Relaxed structures: amorphous Ge32P14Si10Te44

A learned potential made each cell by melting and quenching, and DFT then relaxed it at 0 K.

A cell of the glass, with its volume free (Ge32P14Si10Te44), relaxed in r2SCAN+rVV10:
100
Lattice="14.2866 0 0 0 14.2866 0 0 0 14.2866" pbc="T T T"
Te 3.278 8.315 0.001
Ge 11.871 4.064 0.616
Te 7.054 6.639 0.643
Te 6.399 10.982 0.738
Si 3.213 1.082 1.007
Ge 13.469 0.173 1.132
Te 7.627 1.327 1.197
Si 10.755 11.92 1.261
P 12.993 12.129 1.33
Te 13.81 8.269 1.426
P 9.977 9.764 1.607
Ge 5.87 3.214 1.722
P 4.814 12.802 1.848
Ge 5.461 8.272 2.1
Te 1.516 13.94 2.184
Te 10.395 5.563 2.254
Te 12.26 2.128 2.401
Ge 11.435 7.977 2.379
Te 3.529 5.888 2.633
Si 5.905 0.302 2.839
P 4.266 1.885 2.817
P 10.078 13.155 3.029
Te 2.52 10.097 3.301
Si 0.016 9.735 3.42
P 8.17 12.151 3.379
P 13.428 11.837 3.454
Si 8.981 10.077 3.658
Te 7.064 4.325 3.809
Te 14.202 4.954 3.917
Te 7.822 7.948 3.994
Ge 2.801 7.716 4.331
Ge 8.47 1.958 4.358
Si 11.438 12.079 4.513
Ge 11.642 8.375 4.854
P 6.506 0.601 5.008
Ge 0.366 1.377 5.031
Ge 11.804 4.251 4.996
Ge 4.592 4.822 4.966
Te 5.353 11.306 5.287
Si 7.323 12.843 5.328
Ge 0.699 6.931 5.354
P 10.386 10.28 5.405
P 13.811 8.973 5.478
Te 4.894 7.506 5.913
Te 1.433 13.281 6.027
Te 2.707 2.427 6.187
Te 11.704 13.937 6.184
Te 10.946 6.443 6.446
Te 9.098 2.803 6.981
Te 13.182 2.666 7.079
Ge 13.509 12.081 7.119
Ge 7.939 5.257 7.313
P 1.447 6.152 7.512
Te 8.458 12.762 7.649
Ge 1.147 3.786 7.788
Te 2.504 9.983 7.83
Ge 4.776 11.292 7.816
Ge 7.275 1.048 8.234
Te 5.146 4.26 8.196
Ge 3.751 6.662 8.151
Te 7.642 8.633 8.229
Ge 1.928 0.457 8.25
Te 13.687 9.278 8.659
Te 4.523 13.759 8.732
Si 6.915 10.95 8.857
Si 0.219 6.993 9.244
Te 12.476 5.502 9.546
Te 14.232 12.978 9.587
Te 11.15 0.999 9.811
Te 8.743 5.301 10.01
Ge 3.794 8.419 10.054
Te 10.584 10.602 10.065
Te 1.664 3.284 10.367
Ge 6.211 4.769 10.541
Ge 0.984 10.583 10.598
Te 8.467 0.921 10.724
Ge 7.871 7.844 10.871
P 6.807 11.34 11.037
P 5.502 6.875 11.164
Ge 13.576 3.974 11.333
Te 1.624 7.308 11.301
Ge 12.152 8.716 11.339
Ge 5.662 13.487 11.272
Ge 12.115 12.588 11.499
Si 12.128 2.111 11.854
Ge 8.937 10.926 12.11
Te 5.921 2.783 12.175
Ge 4.918 10.204 12.813
Te 13.549 10.587 12.752
Te 3.312 12.458 12.764
Te 13.886 0.503 12.868
Te 10.42 7.444 13.026
Te 10.204 3.073 13.127
Ge 4.965 6.558 13.382
Te 9.856 13.113 13.519
Te 13.779 5.337 13.598
Ge 8.516 9.064 13.925
Ge 4.624 4.158 13.976
Te 2.219 3.091 14.171
P 4.708 13.978 14.273

A cell of the glass, with its volume free (Ge32P14Si10Te44), relaxed in r2SCAN+rVV10:
100
Lattice="14.3304 0 0 0 14.3304 0 0 0 14.3304" pbc="T T T"
Te 14.243 9.811 0.186
Si 5.642 7.237 0.75
Ge 0.049 12.339 0.764
Ge 11.354 10.537 0.884
Te 5.68 13.879 0.853
Ge 12.025 7.651 0.984
Ge 2.664 10.087 1.133
Te 8.516 10.948 1.059
Si 6.046 3.499 1.251
Te 8.382 2.563 1.411
Te 14.242 5.916 1.503
Ge 8.221 14.088 1.605
Te 12.028 13.205 1.707
Te 9.964 6.202 1.912
P 2.959 4.092 2.082
P 6.386 5.592 2.092
P 4.282 2.343 2.2
P 5.019 8.914 2.171
Te 2.206 12.613 2.207
Ge 12.357 3.84 2.378
Te 0.129 1.882 2.521
Si 4.41 5.55 3.102
Ge 7.197 9.272 3.292
P 3.618 7.658 3.363
Ge 12.458 8.323 3.426
Ge 8.279 3.389 4.138
Te 0.277 9.585 4.162
Te 7.033 11.83 4.218
Te 10.588 2.028 4.391
Si 4.76 2.496 4.401
Te 10.183 9.362 4.423
Si 0.89 2.941 4.608
P 1.367 5.159 4.782
P 5.081 4.625 5.034
Te 6.788 1.254 5.085
Te 12.196 6.155 5.08
Ge 9.666 12.005 5.166
Si 4.386 8.174 5.426
P 2.809 2.018 5.564
Te 6.91 7.871 5.574
Te 3.716 10.586 5.602
Si 3.148 4.975 6.11
Te 2.359 14.002 6.137
P 13.782 2.34 6.237
Ge 0.283 6.73 6.324
Te 12.846 12.777 6.326
Ge 11.206 3.271 6.692
Ge 10.73 7.797 6.717
Ge 0.248 10.516 6.669
Ge 6.192 11.054 6.81
Si 0.05 0.308 7.037
Te 8.502 4.566 7.117
P 3.4 6.94 7.16
P 3.071 3.16 7.46
Te 9.094 10.954 7.712
Te 10.038 0.895 7.782
Ge 0.732 3.153 7.996
Te 12.791 9.01 7.997
Te 5.814 13.468 8.114
Ge 5.707 6.847 8.196
Ge 2.559 9.573 8.303
Ge 10.412 5.924 8.531
Te 14.07 5.385 8.703
Ge 11.551 11.648 8.784
Te 5.211 9.433 9.122
Ge 8.501 2.788 9.179
Te 2.014 12.06 9.328
Ge 2.607 5.826 9.403
Te 0.147 1.085 9.459
Ge 8.189 12.941 9.483
Te 11.139 14.024 10.14
Te 9.055 7.408 10.239
Ge 4.546 12.436 10.341
Te 10.813 3.743 10.373
Te 5.209 5.453 10.472
Te 1.855 7.997 10.73
Te 12.132 10.308 11.083
Te 3.815 0.644 11.346
Te 7.443 11.026 11.294
Ge 4.569 7.923 11.528
Ge 1.102 10.884 11.802
Te 8.007 1.092 11.855
Ge 10.229 5.815 11.96
Te 12.734 6.73 12.044
Te 1.504 3.486 12.618
Te 0.429 13.471 12.729
Te 3.695 10.932 13.026
P 11.161 11.547 12.98
Ge 5.656 1.215 13.105
Si 8.953 11.84 13.055
Ge 11.53 13.992 13.308
P 5.384 3.582 13.45
Te 7.37 7.866 13.394
Ge 13.708 4.795 13.552
P 9.079 14.025 13.63
Ge 2.986 13.501 13.72
Te 3.346 6.841 13.928
Ge 8.701 5.498 13.987
Te 11.812 3.109 14.081
Si 3.332 4.3 14.163

A cell of the glass, with its volume free (Ge32P14Si10Te44), relaxed in r2SCAN+rVV10:
100
Lattice="14.3738 0 0 0 14.3738 0 0 0 14.3738" pbc="T T T"
Te 11.828 0.597 0.092
Te 9.415 4.113 0.148
Ge 5.323 6.411 0.63
Te 3.568 0.891 0.748
Te 5.278 3.859 0.733
Ge 0.893 0.617 1.043
Te 7.852 1.014 1.289
Te 5.721 11.97 1.325
Te 13.437 4.316 1.441
Te 2.941 7.051 1.452
Te 9.55 11.319 1.473
Ge 1.086 12.592 1.616
Te 12.988 11.751 1.672
Te 7.226 7.678 1.933
Ge 12.111 2.134 2.729
Ge 3.168 9.976 2.718
Te 11.387 7.52 2.843
Ge 8.772 13.486 2.852
Ge 1.317 3.751 3.01
Ge 4.784 13.927 3.084
Ge 4.824 3.292 3.35
Ge 6.978 10.531 3.432
Te 0.277 1.214 3.613
Ge 12.684 5.445 3.703
Te 0.889 8.908 3.794
Si 13.458 10.636 3.854
Te 2.552 12.463 3.866
Te 7.384 3.168 4.219
Ge 6.204 7.387 4.345
Te 10.522 0.156 4.537
Te 4.268 5.686 4.548
Si 11.717 9.291 4.572
P 9.881 10.589 4.592
Te 7.075 12.904 4.802
Te 11.076 3.839 4.888
Te 4.917 9.614 5.034
Te 0.471 5.302 5.165
P 13.382 12.269 5.422
Si 11.11 12.296 5.569
Te 8.364 7.231 5.885
Te 3.83 1.201 5.963
P 8.608 9.698 6.226
Ge 6.093 2.576 6.375
P 12.25 8.916 6.749
Ge 13.019 3.447 6.923
Si 13.484 10.82 7.113
Te 1.603 10.296 7.394
Te 5.078 4.696 7.593
Si 10.348 9.847 7.631
Ge 6.184 11.329 7.674
P 10.562 12.112 7.765
Te 1.059 14.286 7.936
Te 7.245 0.977 8.079
Te 10.669 2.085 8.125
Ge 0.302 7.839 8.199
Ge 4.688 0.447 8.338
Te 12.219 5.704 8.309
P 12.499 11.962 8.809
P 4.372 12.581 9.006
Te 5.906 8.917 9.056
P 0.203 3.166 9.31
Te 2.36 6.407 9.509
Ge 2.017 12.052 9.546
P 10.131 8.952 9.667
Si 1.613 1.523 9.794
Ge 10.949 4.01 9.821
Te 7.896 12.342 9.782
Ge 12.884 1.494 10.208
P 3.833 1.585 10.211
Te 5.055 3.734 10.251
Si 11.755 10.409 10.328
Ge 3.661 9.896 10.526
Te 8.765 5.296 10.609
Te 13.937 9.034 10.588
Ge 8.046 9.761 10.572
Ge 0.502 4.923 10.879
Si 5.622 12.626 10.914
Ge 12.931 6.57 11.545
Te 8.959 1.263 11.607
Ge 3.219 7.69 11.701
Te 0.627 0.219 11.794
P 12.194 3.345 11.753
P 5.197 10.783 12.123
Te 11.383 12.174 12.12
P 5.724 0.099 12.229
Ge 7.486 3.555 12.363
Te 5.663 6.878 12.439
Ge 10.505 5.992 12.715
Te 2.033 4.151 12.902
P 3.776 13.877 13.028
Si 10.688 2.387 13.115
Ge 7.655 9.561 13.108
Ge 9.021 11.736 13.311
Ge 7.772 13.963 13.434
Ge 1.816 6.692 13.529
Te 10.148 8.458 13.532
Ge 14.101 2.073 13.649
Si 4.09 11.796 13.768
Te 13.806 7.505 13.959
Te 1.866 10.763 14.238

A cell of the glass, with its volume free (Ge32P14Si10Te44), relaxed in r2SCAN+rVV10:
100
Lattice="14.2252 0 0 0 14.2252 0 0 0 14.2252" pbc="T T T"
Si 2.697 7.668 0.246
Ge 12.739 10.857 0.288
P 7.758 3.724 0.45
P 9.801 13.785 0.427
P 2.797 4.415 0.502
Te 10.009 11.258 0.672
Ge 13.453 5.721 0.951
Te 11.311 8.357 0.97
Te 13.877 2.955 1.119
Ge 10.024 4.255 1.189
P 6.463 5.371 1.202
Te 13.583 13.429 1.218
P 7.811 14.15 1.469
Te 4.637 12.779 1.626
Si 11.413 0.096 1.909
Ge 3.218 10.68 1.999
Si 7.425 2.167 2.077
Te 5.072 8.754 2.316
Ge 11.131 2.417 2.461
P 3.203 5.308 2.54
P 2.915 7.499 2.497
Te 10.584 6.186 2.936
Si 5.358 4.478 2.962
P 5.351 2.239 3.058
Te 0.974 10.333 3.305
Si 8.6 0.114 3.639
Ge 0.358 2.88 3.644
Te 7.995 10.434 3.595
P 8.993 2.302 3.677
Te 1.617 0.596 3.793
P 10.657 13.469 3.93
Te 12.09 9.696 4.215
Si 1.715 4.767 4.277
Si 10.186 11.275 4.409
Ge 12.279 2.753 4.65
Te 6.569 5.802 4.699
Te 0.003 6.568 4.703
Te 6.879 13.696 5.299
Ge 5.719 1.933 5.51
Ge 0.738 11.882 5.458
Te 10.769 4.692 5.665
Te 3.485 12.116 5.667
Ge 3.319 0.637 5.834
Ge 11.592 0.618 5.841
Te 3.635 8.258 5.81
Ge 8.184 3.376 5.968
Te 3.098 4.047 6.217
Te 8.943 7.668 6.291
Ge 7.508 10.059 6.296
Ge 1.272 7.8 6.681
Ge 4.917 6.052 6.887
Ge 11.442 9.166 6.911
Te 9.852 11.462 6.932
Te 9.597 1.321 7.415
Te 13.676 3.538 7.523
Te 0.16 10.001 7.488
Te 13.192 13.52 7.495
Ge 2.157 0.705 8.111
Ge 3.632 11.05 8.175
Te 7.036 3.949 8.601
Te 6.015 12.442 8.704
Ge 8.648 7.808 8.86
Ge 11.225 2.922 8.982
Ge 0.967 6.829 8.955
P 0.607 2.111 9.229
Te 6.087 8.321 9.212
Te 4.226 1.73 9.398
Te 1.822 12.711 9.477
Ge 12.753 0.964 9.563
Te 12.674 6.367 9.582
Te 2.926 5.222 9.748
P 9.988 9.47 9.752
Te 8.938 5.436 9.966
Ge 7.701 0.692 10.196
Ge 6.608 10.622 10.495
Te 9.613 12.95 10.564
Te 1.649 8.663 10.701
Ge 11.741 8.491 10.958
Ge 4.128 13.432 11.026
Ge 2.379 2.655 11.241
Ge 6.61 6.376 11.218
Te 9.439 2.334 11.682
Ge 8.85 10.455 11.697
Te 12.719 10.844 11.691
Si 2.665 6.636 11.807
Te 12.99 0.147 12.11
Te 4.507 10.74 12.091
Te 5.299 3.49 12.18
Si 10.453 0.191 12.434
Te 6.524 14.162 12.675
Te 2.423 0.339 12.917
Ge 10.597 7.386 12.901
P 4.451 7.259 13.031
Te 8.016 7.778 13.073
Te 11.582 4.88 13.294
P 1.449 5.904 13.727
Si 4.778 5.205 13.907
Ge 4.643 1.448 14.016
Te 1.771 9.954 14.046
Ge 6.297 11.678 13.977

A cell of the glass, with its volume free (Ge32P14Si10Te44), relaxed in r2SCAN+rVV10:
100
Lattice="14.2517 0 0 0 14.2517 0 0 0 14.2517" pbc="T T T"
Te 11.08 6.856 0.089
Ge 10.503 9.678 0.166
Ge 3.789 0.25 0.277
Ge 13.741 7.135 0.513
Te 2.455 8.826 0.979
Te 7.983 13.56 1.011
Te 5.393 2.348 1.297
Te 7.989 9.599 1.401
Te 1.349 0.544 1.455
Te 0.038 4.627 1.554
Ge 4.769 10.164 1.658
Te 11.862 14.171 1.712
Te 5.636 6.409 1.896
Ge 13.086 11.851 1.891
Ge 3.601 4.368 1.968
Te 10.305 3.377 2.108
Ge 9.478 5.948 2.71
Te 11.418 9.925 2.793
Ge 13.38 8.072 2.908
Ge 8.977 11.763 2.886
Te 4.51 12.723 2.887
Si 12.415 4.141 3.189
Ge 2.06 13.491 3.593
Ge 4.369 8.094 3.71
Te 2.169 6.454 3.862
Ge 0.221 11.881 3.9
Ge 1.797 2.614 4.05
Ge 12.009 0.658 4.236
Te 11.832 6.288 4.42
Te 0.921 9.455 4.383
P 13.48 2.62 4.523
Te 7.729 4.634 4.655
Te 9.408 1.028 4.884
Te 5.933 1.248 5.074
P 8.701 8.426 5.083
P 7.701 11.909 5.053
Ge 5.542 12.841 5.513
Te 12.661 12.808 5.591
Te 2.093 0.581 5.825
Te 2.693 4.516 5.814
P 5.148 7.237 5.839
Si 7.335 6.789 5.885
Ge 9.932 3.431 6.281
Si 7.568 9.993 6.27
Te 3.695 10.966 6.359
Te 12.286 9.394 6.631
Ge 9.246 13.069 6.596
Te 13.022 3 6.9
Si 5.411 9.2 6.887
Si 9.978 8.57 6.977
Ge 0.267 5.398 7.119
Ge 6.416 1.499 7.661
Te 1.602 8.256 7.772
P 10.046 6.513 7.866
P 7.858 6.342 8.047
P 8.771 10.048 8.208
Te 6.893 13.225 8.212
Ge 13.289 7.471 8.282
Te 0.354 11.77 8.349
Te 8.565 2.739 8.621
Te 4.463 2.75 8.945
Te 11.774 0.363 9.038
P 4.788 6.659 9.146
Si 7.615 8.319 9.149
Ge 1.362 14.18 9.054
P 5.402 8.844 9.16
Si 2.593 6.921 9.635
Te 1.219 4.801 9.68
Te 3.756 12.983 9.691
Ge 12.41 12.05 9.94
Ge 9.155 0.345 10.131
Si 10.452 6.989 10.093
Te 11.063 4.545 10.44
Si 4.355 0.913 10.714
Te 12.452 8.444 10.668
Te 1.474 10.133 10.738
Ge 7.685 5.457 10.93
P 8.581 7.731 11.124
P 5.356 6.2 11.224
Ge 12.638 1.471 11.404
Te 0.01 13.521 11.452
P 2.484 7.888 11.704
Te 8.821 11.571 11.72
Ge 3.951 4.248 11.821
Te 6.556 0.842 11.987
P 4.646 8.017 12.267
Te 2.546 1.55 12.379
Te 10.242 1.232 12.648
Ge 0.966 6.039 12.653
Ge 1.552 11.745 12.949
Ge 5.899 3.176 13.105
Te 13.643 3.262 13.24
Ge 10.856 4.138 13.16
Te 4.707 11.451 13.432
Te 7.935 4.739 13.582
Ge 10.243 12.83 13.706
Te 13.419 10.777 13.808
Ge 7.247 11.466 13.779
P 2.974 5.185 13.864
Si 4.024 7.115 14.249

A cell of the glass, with its volume free (Ge32P14Si10Te44), relaxed in r2SCAN+rVV10:
100
Lattice="14.2869 0 0 0 14.2869 0 0 0 14.2869" pbc="T T T"
Te 9.09 5.148 0.217
Ge 8.704 9.339 0.157
P 13.986 10.918 0.251
Ge 1.836 3.153 0.35
Ge 5.762 4.522 0.545
Te 8.346 0.905 0.742
P 14.047 4.174 0.854
Te 3.123 5.353 0.879
Te 4.617 12.477 0.902
Si 12.719 2.372 1.072
Ge 2.544 9.495 1.265
Ge 9.185 7.372 1.616
Ge 5.6 0.822 1.764
P 0.907 7.83 1.764
P 1.119 11.254 2.051
Te 8.721 11.259 2.12
Te 13.889 0.412 2.232
Te 2.654 1.363 2.264
Ge 8.92 3.5 2.304
Ge 11.552 7.333 2.319
Te 4.618 8.526 2.507
Te 11.496 13.289 2.486
P 11.215 2.89 2.688
P 14.159 5.11 2.813
Te 5.995 3.592 3.134
Si 0.268 9.45 3.201
Ge 6.032 11.262 3.235
Te 12.068 9.654 3.433
Ge 2.116 5.164 3.524
Te 7.733 7.26 3.747
Si 10.77 0.959 3.832
Ge 3.55 3.187 3.952
Ge 12.778 3.829 4.319
Ge 9.048 5.08 4.335
Ge 2.749 12.01 4.328
Ge 3.049 7.309 4.379
Te 8.33 0.665 4.548
Te 5.095 13.372 4.819
Te 11.465 6.09 4.861
P 1.369 8.827 5.194
Te 6.441 9.81 5.63
Te 0.958 13.511 5.763
Te 12.154 1.523 5.975
P 2.709 10.292 6.126
Ge 9.091 10.606 6.146
Te 0.809 5.007 6.26
Te 3.868 2.217 6.36
Te 4.605 6.584 6.374
Te 8.132 4.343 6.682
Te 11.285 13.029 6.734
Si 9.002 13.98 6.805
Ge 14.216 7.727 7.053
Si 1.162 11.477 7.239
Ge 3.152 4.597 7.292
Ge 5.451 11.74 7.309
Ge 10.208 2.932 7.434
Te 13.231 10.332 7.421
P 7.883 12.185 7.583
Te 9.651 8.757 8.101
P 8.977 1.208 8.456
Ge 13.999 3.116 8.612
Ge 1.827 0.36 8.671
Ge 6.731 2.057 8.895
Te 11.659 4.437 8.892
Te 1.973 7.945 8.872
Te 5.497 9.265 9.013
Te 2.293 11.956 9.575
Te 13.566 0.482 9.697
Ge 11.464 10.139 9.803
Si 8.127 12.611 9.815
Ge 2.927 4.559 9.855
Ge 6.592 5.541 9.894
Si 7.77 9.06 9.857
Te 5.921 13.896 10.016
Te 9.978 14.2 10.521
Te 3.259 1.955 10.572
Te 12.557 7.785 10.633
Si 0.571 8.83 10.788
Te 0.448 4.585 10.872
Te 7.932 3.378 10.981
P 0.322 11.121 10.955
P 8.103 10.832 11.171
Te 8.352 7.062 11.28
Te 4.41 5.91 11.465
Ge 1.23 2.362 12.248
Ge 10.114 10.089 12.252
Ge 13.922 0.396 12.381
Ge 7.163 1.16 12.429
P 1.433 8.001 12.716
Ge 6.16 11.695 12.867
Te 11.883 2.16 13.008
Si 1.323 11.281 13.005
Te 10.724 12.522 13.119
P 2.867 9.614 13.188
Te 2.497 13.486 13.312
Te 4.962 2.106 13.706
Te 6.19 9.145 13.843
Te 12.153 7.171 13.951
Si 14.154 8.642 14.244
Ge 8.256 12.69 14.169
